Relaxed structures from a DFT study of the gas-phase abstraction CrO2Cl2 + H → CrO2Cl + HCl

They can include metastable forms and fragments. Learned potentials proposed many of the starting structures.

A free molecule (1 Cl, 1 Cr and 2 O atoms, doublet), relaxed in ωB97X-D3(BJ):
4
pbc="F F F"
Cr -0.021 -0.157 -0.004
Cl -0.135 1.556 1.245
O 1.327 -0.876 -0.265
O -1.171 -0.522 -0.976

The reactants' complex (2 Cl, 1 Cr, 1 H and 2 O atoms, doublet), relaxed in ωB97X-D3(BJ):
6
pbc="F F F"
Cr 0.107 0.531 0.113
Cl -1.583 1.723 0.512
Cl 1.88 1.663 0.231
O -0.017 -0.066 -1.29
O 0.17 -0.611 1.129
H -0.558 -3.241 -0.695
